Relaxed crystal structures

Tl2InGaF6 (Fm-3m), relaxed in r2SCAN+rVV10:
{"group": "Fm-3m", "cell": {"a": 8.825}, "sites": [["Tl", "8c", 0.25, 0.25, 0.25], ["In", "4a", 0, 0, 0], ["Ga", "4b", 0.5, 0.5, 0.5], ["F", "24e", 0.2857, 0, 0]]}

TlGaF6 (R-3), relaxed in r2SCAN+rVV10:
{"group": "R-3", "cell": {"a": 5.009, "c": 14.145}, "sites": [["Tl", "3a", 0, 0, 0], ["Ga", "3b", 0, 0, 0.5], ["F", "18f", 0.3401, 0.3634, 0.0892]]}

TlSbF6 (R-3), relaxed in r2SCAN+rVV10:
{"group": "R-3", "cell": {"a": 7.496, "c": 7.57}, "sites": [["Sb", "3a", 0, 0, 0], ["Tl", "3b", 0, 0, 0.5], ["F", "18f", 0.173, 0.2255, 0.1478]]}

TlInF6 (R-3), relaxed in r2SCAN+rVV10:
{"group": "R-3", "cell": {"a": 5.139, "c": 15.137}, "sites": [["Tl", "3a", 0, 0, 0], ["In", "3b", 0, 0, 0.5], ["F", "18f", 0.334, 0.3419, 0.0853]]}

TlSbF8 (P-1), relaxed in r2SCAN+rVV10:
{"group": "P-1", "cell": {"a": 5.256, "b": 6.7, "c": 4.778, "alpha": 54.74, "beta": 84, "gamma": 94.97}, "sites": [["Tl", "1a", 0, 0, 0], ["Sb", "1e", 0.5, 0.5, 0], ["F", "2i", 0.1929, 0.3963, 0.9063], ["F", "2i", 0.6557, 0.2548, 0.0026], ["F", "2i", 0.1663, 0.893, 0.3976], ["F", "2i", 0.3684, 0.2737, 0.4865]]}

YSbF8 (P-1), relaxed in r2SCAN+rVV10:
{"group": "P-1", "cell": {"a": 5.24, "b": 6.537, "c": 4.628, "alpha": 55.33, "beta": 82.16, "gamma": 94.82}, "sites": [["Y", "1a", 0, 0, 0], ["Sb", "1e", 0.5, 0.5, 0], ["F", "2i", 0.1983, 0.3869, 0.905], ["F", "2i", 0.6726, 0.2721, -0.0399], ["F", "2i", 0.1746, 0.8853, 0.4297], ["F", "2i", 0.3626, 0.2562, 0.5025]]}

TlBiF8 (P-1), relaxed in r2SCAN+rVV10:
{"group": "P-1", "cell": {"a": 5.256, "b": 6.806, "c": 4.846, "alpha": 54.04, "beta": 85.6, "gamma": 95.01}, "sites": [["Tl", "1a", 0, 0, 0], ["Bi", "1e", 0.5, 0.5, 0], ["F", "2i", 0.1734, 0.4004, 0.8906], ["F", "2i", 0.656, 0.2397, 0.0049], ["F", "2i", 0.1743, 0.9053, 0.3923], ["F", "2i", 0.3589, 0.2676, 0.5059]]}

TlAlF6 (R-3), relaxed in r2SCAN+rVV10:
{"group": "R-3", "cell": {"a": 4.958, "c": 13.806}, "sites": [["Tl", "3a", 0, 0, 0], ["Al", "3b", 0, 0, 0.5], ["F", "18f", 0.3379, 0.3721, 0.091]]}

TlBeF5 (I-4), relaxed in r2SCAN+rVV10:
{"group": "I-4", "cell": {"a": 6.429, "c": 4.265}, "sites": [["Tl", "2a", 0, 0, 0], ["Be", "2c", 0, 0.5, 0.25], ["F", "2b", 0, 0, 0.5], ["F", "8g", 0.0908, 0.3245, 0.0406]]}

TlGeF7 (P2/m), relaxed in r2SCAN+rVV10:
{"group": "P2/m", "cell": {"a": 5.148, "b": 5.421, "c": 4.338, "beta": 104.12}, "sites": [["Ge", "1a", 0, 0, 0], ["Tl", "1e", 0.5, 0.5, 0], ["F", "1h", 0.5, 0.5, 0.5], ["F", "2m", 0.2705, 0, 0.3236], ["F", "4o", 0.1656, 0.2457, 0.822]]}

TlScF6 (R-3), relaxed in r2SCAN+rVV10:
{"group": "R-3", "cell": {"a": 5.161, "c": 14.875}, "sites": [["Tl", "3a", 0, 0, 0], ["Sc", "3b", 0, 0, 0.5], ["F", "18f", 0.3246, 0.3471, 0.0867]]}

TlAlF6 (P42/m), relaxed in r2SCAN+rVV10:
{"group": "P4_2/m", "cell": {"a": 4.61, "c": 8.184}, "sites": [["Al", "2a", 0, 0, 0], ["Tl", "2f", 0.5, 0.5, 0.25], ["F", "4j", 0.248, 0.3092, 0], ["F", "8k", 0.7674, 0.1674, 0.1506]]}

TlAlF6 (P21/c), relaxed in r2SCAN+rVV10:
{"group": "P2_1/n", "cell": {"a": 5.049, "b": 5.408, "c": 7.446, "beta": 89.63}, "sites": [["Tl", "2a", 0, 0, 0], ["Al", "2d", 0, 0, 0.5], ["F", "4e", 0.2029, 0.3399, 0.9347], ["F", "4e", 0.6471, 0.2104, 0.0648], ["F", "4e", 0.1327, 0.0376, 0.2754]]}
